Relaxed surfaces of MgCd3Te4 (Amm2)

Miller indices refer to the conventional cell with roughly a = 4.7 Å, b = 9.3 Å, c = 13.2 Å. A slab's termination, or an adsorbate's site, needn't be the most stable one. Unless it was free, the lattice is the bulk crystal's, which may come from another functional.

A (010) slab (9 Cd, 3 Mg and 12 Te atoms), relaxed in r2SCAN+rVV10 with the first 8 atoms held:
24
Lattice="4.5964 0 0 0 12.9919 0 0 0 25.8885" pbc="T T F"
Cd 0 0.023 11.782
Te 2.298 4.919 11.782
Mg 0 6.494 11.782
Te 2.298 11.38 11.782
Te 0 1.619 14.106
Cd 2.298 3.258 14.067
Te 0 8.115 14.05
Cd 2.298 9.754 14.09
Te 2.298 4.737 6.952
Te 2.298 11.289 6.994
Mg 0 12.553 7.743
Cd 0 6.048 7.759
Cd 2.298 3.349 9.396
Cd 2.298 9.831 9.38
Te 0 1.676 9.493
Te 0 8.159 9.555
Te 2.298 4.945 16.336
Te 2.298 11.464 16.333
Mg 0 0.061 16.459
Cd 0 6.607 16.475
Cd 2.298 2.781 18.064
Cd 2.298 9.321 18.091
Te 0 1.461 18.844
Te 0 8.015 18.898

A (100) slab (15 Cd, 5 Mg and 20 Te atoms), relaxed in r2SCAN+rVV10 with the first 16 atoms held:
40
Lattice="7.9553 0 0 -2.6535 7.4997 0 0 0 35.0638" pbc="T T F"
Mg 7.954 0.001 14.085
Te 2.631 0.918 14.085
Cd 2.67 3.736 14.085
Te 5.314 4.713 14.085
Cd 3.993 0.003 16.383
Te 6.667 0.91 16.383
Cd 6.631 3.735 16.383
Te 1.335 4.68 16.383
Mg 7.954 0.001 18.681
Te 2.631 0.918 18.681
Cd 2.67 3.736 18.681
Te 5.314 4.713 18.681
Cd 3.993 0.003 20.979
Te 6.667 0.91 20.979
Cd 6.631 3.735 20.979
Te 1.335 4.68 20.979
Te 1.469 4.586 6.928
Te 6.803 0.815 7.013
Cd -0.905 3.454 7.784
Cd 1.744 7.2 7.784
Cd 2.636 3.761 9.337
Mg -2.65 7.497 9.388
Te 2.634 0.928 9.533
Te 5.305 4.707 9.533
Te 1.369 4.656 11.741
Te 6.697 0.889 11.753
Cd -1.301 3.719 11.82
Cd 1.362 7.485 11.82
Cd 2.69 3.722 23.249
Mg -2.634 7.486 23.245
Te 2.665 0.894 23.318
Te 5.348 4.689 23.318
Te 6.668 0.91 25.531
Te 1.337 4.679 25.543
Cd 3.974 0.014 25.707
Cd 6.614 3.749 25.707
Cd 3.078 3.448 27.317
Mg -2.246 7.212 27.327
Te 2.784 0.818 28.112
Te 5.459 4.602 28.112

A (010) slab (15 Cd, 5 Mg and 20 Te atoms), relaxed in r2SCAN+rVV10 with the first 16 atoms held:
40
Lattice="4.5964 0 0 0 12.9919 0 0 0 35.0729" pbc="T T F"
Te 0 1.619 14.106
Cd 2.298 3.258 14.067
Te 0 8.115 14.05
Cd 2.298 9.754 14.09
Te 2.298 4.884 16.374
Cd 0 6.519 16.374
Te 2.298 11.415 16.374
Mg 0 12.99 16.374
Te 0 1.619 18.643
Cd 2.298 3.258 18.682
Te 0 8.115 18.698
Cd 2.298 9.754 18.659
Cd 0 0.023 20.967
Te 2.298 4.919 20.967
Mg 0 6.494 20.967
Te 2.298 11.38 20.967
Te 2.298 4.714 6.943
Te 2.298 11.251 6.981
Mg 0 12.506 7.745
Cd 0 6.012 7.773
Cd 2.298 3.297 9.366
Cd 2.298 9.777 9.354
Te 0 1.63 9.491
Te 0 8.116 9.57
Te 2.298 4.881 11.744
Te 2.298 11.345 11.747
Cd 0 0.006 11.806
Mg 0 6.468 11.82
Cd 2.298 3.25 23.234
Cd 2.298 9.713 23.224
Te 0 1.594 23.322
Te 0 8.065 23.278
Te 2.298 4.901 25.534
Te 2.298 11.415 25.487
Mg 0 0.003 25.653
Cd 0 6.554 25.703
Cd 2.298 2.72 27.238
Cd 2.298 9.29 27.262
Te 0 1.409 28.032
Te 0 8.001 28.099

A (124) slab (24 Cd, 8 Mg and 32 Te atoms), relaxed in r2SCAN+rVV10 with the first 16 atoms held:
64
Lattice="9.1877 0 0 0.0084 12.9947 0 0 0 30.5091" pbc="T T F"
Te 2.287 1.641 14.081
Te 6.882 1.621 14.107
Mg 4.598 6.494 14.097
Cd 9.178 6.502 14.1
Te 2.319 8.099 14.109
Te 6.862 8.119 14.131
Cd 4.585 12.992 14.115
Cd 9.193 12.984 14.111
Cd 2.297 3.239 16.408
Cd 6.876 3.247 16.412
Te 4.586 4.891 16.378
Te 9.182 4.872 16.404
Mg 6.898 9.745 16.394
Cd 2.29 9.752 16.397
Te 4.618 11.349 16.406
Te 9.161 11.369 16.428
Te 4.582 5.017 6.979
Te 9.173 5.014 6.965
Te 4.596 11.517 6.979
Te 9.153 11.557 7.064
Cd 2.283 3.723 7.81
Cd 6.878 3.717 7.804
Mg 6.875 10.237 7.783
Cd 2.283 10.254 7.808
Mg 9.183 0.005 9.412
Cd 4.589 6.448 9.387
Cd 9.168 6.451 9.371
Cd 4.58 12.958 9.375
Te 2.285 8.098 9.549
Te 6.878 8.122 9.523
Te 2.27 1.618 9.611
Te 6.89 1.596 9.577
Mg 2.295 3.281 11.848
Cd 6.875 3.288 11.847
Te 0.014 4.895 11.765
Te 4.56 4.912 11.797
Cd 2.284 9.759 11.84
Cd 6.892 9.752 11.84
Te 4.589 11.4 11.771
Te 9.182 11.419 11.751
Mg 0.005 0.026 18.656
Cd 4.584 0.029 18.665
Te 6.911 1.639 18.743
Cd 4.599 6.522 18.666
Cd 9.179 6.531 18.67
Te 2.296 8.167 18.746
Te 6.888 8.186 18.711
Te 2.271 1.66 18.758
Te 0.014 4.845 20.941
Te 9.191 11.382 20.914
Te 4.582 4.873 20.97
Te 4.598 11.359 20.956
Cd 6.884 3.212 21.128
Mg 2.308 3.254 21.084
Cd 2.291 9.716 21.15
Cd 6.904 9.712 21.132
Cd 4.592 0.511 22.699
Cd 9.186 0.514 22.688
Cd 0.006 6.98 22.709
Mg 4.6 6.975 22.725
Te 2.295 1.843 23.463
Te 6.889 1.796 23.547
Te 2.318 8.252 23.53
Te 6.881 8.256 23.516
